Relaxed structures: CH on MoO3

In the stack, the two sheets are strained by up to about 3% to share a cell.

The stack (C30H30Mo12O36), relaxed in r2SCAN+rVV10:
108
Lattice="7.6578 0 0 -3.8289 10.9693 0 0 0 25.2086" pbc="T T F"
O 0.137 0.914 6.981
O 3.966 0.914 6.982
O 0.139 4.57 6.981
O 3.968 4.57 6.981
O 0.139 8.227 6.981
O 3.968 8.227 6.981
Mo 0.238 0.914 8.649
Mo 4.067 0.914 8.649
Mo 0.241 4.571 8.649
Mo 4.069 4.57 8.649
Mo 0.239 8.227 8.649
Mo 4.068 8.227 8.649
O 1.997 0.914 8.909
O 5.826 0.914 8.909
O 1.999 4.57 8.909
O 5.828 4.57 8.909
O -1.831 8.227 8.91
O 1.998 8.227 8.909
O 0.006 2.742 9.219
O 3.835 2.742 9.22
O 0.007 6.399 9.219
O 3.836 6.399 9.219
O 0.005 10.055 9.22
O 3.834 10.055 9.219
O -0.01 0.914 11.076
O 3.818 0.914 11.077
O -0.011 4.571 11.078
O 3.818 4.571 11.079
O -0.01 8.227 11.078
O 3.819 8.227 11.078
O 1.83 2.743 11.379
O 5.659 2.743 11.376
O -1.999 6.399 11.38
O 1.83 6.399 11.38
O -1.998 10.055 11.381
O 1.831 10.055 11.378
Mo -0.241 2.742 11.618
Mo 3.589 2.742 11.62
Mo -0.241 6.399 11.621
Mo 3.588 6.399 11.621
Mo -0.239 10.055 11.62
Mo 3.589 10.055 11.618
O -0.138 2.738 13.296
O 3.7 2.74 13.298
O -0.133 6.398 13.3
O 3.696 6.401 13.3
O -0.127 10.058 13.299
O 3.694 10.06 13.297
H 1.586 0.9 15.532
H 4.138 0.9 15.531
H 6.694 0.9 15.531
H 0.311 3.094 15.539
H 2.862 3.094 15.537
H 5.415 3.094 15.532
H -0.965 5.287 15.533
H 1.586 5.288 15.532
H 4.138 5.287 15.534
H -2.243 7.481 15.531
H 0.309 7.482 15.534
H 2.864 7.481 15.533
H -0.967 9.675 15.537
H 1.586 9.676 15.532
H 4.139 9.674 15.539
C 1.586 0.9 16.636
C 4.139 0.9 16.634
C 6.692 0.9 16.635
C 0.311 3.095 16.639
C 2.862 3.094 16.638
C 5.416 3.094 16.635
C -0.966 5.287 16.636
C 1.586 5.288 16.636
C 4.139 5.287 16.636
C -2.242 7.482 16.635
C 0.31 7.483 16.636
C 2.862 7.482 16.636
C -0.967 9.675 16.638
C 1.587 9.676 16.635
C 4.14 9.675 16.639
C 0.31 0.171 17.107
C 2.862 0.171 17.106
C 5.415 0.171 17.105
C 1.586 2.365 17.109
C 4.139 2.365 17.105
C 6.691 2.365 17.107
C 0.31 4.559 17.108
C 2.862 4.559 17.107
C 5.415 4.559 17.107
C -0.967 6.753 17.105
C 1.586 6.753 17.106
C 4.139 6.753 17.105
C -2.243 8.946 17.11
C 0.31 8.947 17.107
C 2.862 8.947 17.108
H 0.31 0.174 18.212
H 2.862 0.173 18.211
H 5.415 0.172 18.21
H 1.587 2.362 18.214
H 4.14 2.364 18.211
H 6.689 2.364 18.212
H 0.311 4.562 18.213
H 2.861 4.561 18.213
H 5.416 4.558 18.212
H -0.967 6.753 18.211
H 1.587 6.752 18.211
H 4.14 6.753 18.21
H -2.242 8.944 18.215
H 0.311 8.947 18.213
H 2.86 8.946 18.213
